Relaxed surfaces of Nb2Mo4C5 (C2/m)

Miller indices refer to the conventional cell with roughly a = 5.4 Å, b = 9.3 Å, c = 5.4 Å, beta = 109.5°. A slab's termination, or an adsorbate's site, needn't be the most stable one. Unless it was free, the lattice is the bulk crystal's, which may come from another functional.

A (131) slab (25 C, 20 Mo and 10 Nb atoms), relaxed in r2SCAN:
55
Lattice="6.989 0 0 -2.6525 8.2755 0 0 0 24.0219" pbc="T T F"
C 5.476 1.776 7.5
C 2.642 3.176 7.473
C 4.201 5.862 7.505
C 1.412 7.248 7.493
C 1.229 0.366 7.564
Nb 0.626 2.348 7.698
Nb -0.766 6.673 7.682
Mo 3.452 7.99 7.715
Mo 3.437 1.04 7.778
Mo 4.628 3.72 7.756
Mo 2.237 5.317 7.782
Mo 2.645 3.129 9.682
C -0.691 6.573 9.722
Mo 1.398 0.435 9.845
C 3.415 1.065 9.794
Nb 5.491 1.787 9.801
C 0.63 2.421 9.802
C 4.86 3.819 9.762
C 2.118 5.217 9.789
Nb 4.226 5.867 9.814
Mo 1.3 7.213 9.777
Mo 0.051 4.492 9.973
Mo -0.7 6.591 11.815
C 1.338 0.37 12.014
Nb 3.488 0.971 12.007
C 5.535 1.741 11.976
Mo 0.519 2.366 11.974
Mo 5.067 3.905 12.048
C 0.051 4.53 12.046
Nb 2.098 5.299 12.015
C 4.247 5.901 12.008
C 1.467 7.273 12.011
Mo 3.634 7.955 12.207
Mo 5.534 1.779 14.049
Nb 1.36 0.404 14.208
C 3.468 1.054 14.233
C 4.956 3.85 14.22
Nb 0.095 4.483 14.221
C 2.171 5.206 14.228
Mo 4.188 5.836 14.176
Mo 1.633 7.333 14.245
C 0.725 2.452 14.26
Mo 2.941 3.142 14.34
C 3.624 7.973 14.3
Mo 3.348 0.953 16.24
Mo 2.149 5.231 16.243
Mo 0.958 2.55 16.266
Nb 4.96 3.923 16.323
Mo -0.518 6.557 16.306
Nb 3.7 7.873 16.34
C 1.385 0.408 16.517
C 2.944 3.095 16.549
C 0.109 4.494 16.522
C 4.357 5.905 16.458
C 1.522 7.299 16.529

A (10-1) slab (25 C, 20 Mo and 10 Nb atoms), relaxed in r2SCAN:
55
Lattice="6.1836 0 0 0 9.5475 0 0 0 23.7112" pbc="T T F"
C 3.085 1.579 7.363
C 6.17 1.658 7.42
C 6.17 7.889 7.42
C 3.085 7.968 7.363
C 3.109 4.774 7.47
Nb 1.53 0 7.592
Nb 4.619 0 7.583
Mo 1.64 3.043 7.639
Mo 1.64 6.505 7.639
Mo 4.53 3.016 7.691
Mo 4.53 6.531 7.691
C 1.515 0 9.625
Mo 0.064 1.722 9.637
Nb 3.054 4.774 9.635
Mo 0.064 7.825 9.637
Mo 3.003 1.686 9.667
C 1.539 3.208 9.669
C 4.613 3.173 9.685
C 1.539 6.339 9.669
C 4.613 6.374 9.685
Mo 3.003 7.861 9.667
Nb 6.172 4.774 9.841
Nb 1.519 0 11.716
Mo 4.723 3.011 11.808
Mo 4.723 6.536 11.808
C 6.147 1.519 11.856
C 3.055 1.612 11.856
Mo 1.387 3.011 11.903
C 6.147 4.774 11.856
Mo 1.387 6.536 11.903
C 3.055 7.936 11.856
C 6.147 8.029 11.856
Nb 4.591 0 11.996
Nb 6.121 4.774 13.871
Mo 3.107 1.686 14.044
C 1.497 3.173 14.026
C 4.571 3.208 14.043
C 4.571 6.339 14.043
C 1.497 6.374 14.026
Mo 3.107 7.861 14.044
C 4.595 0 14.087
Mo 6.046 1.722 14.074
Nb 3.055 4.774 14.076
Mo 6.046 7.825 14.074
Mo 1.58 3.016 16.02
Mo 1.58 6.531 16.02
Nb 1.491 0 16.128
Nb 4.58 0 16.119
Mo 4.47 3.043 16.072
Mo 4.47 6.505 16.072
C 3.001 4.774 16.242
C 3.025 1.579 16.348
C 6.124 1.658 16.291
C 6.124 7.889 16.291
C 3.025 7.968 16.348
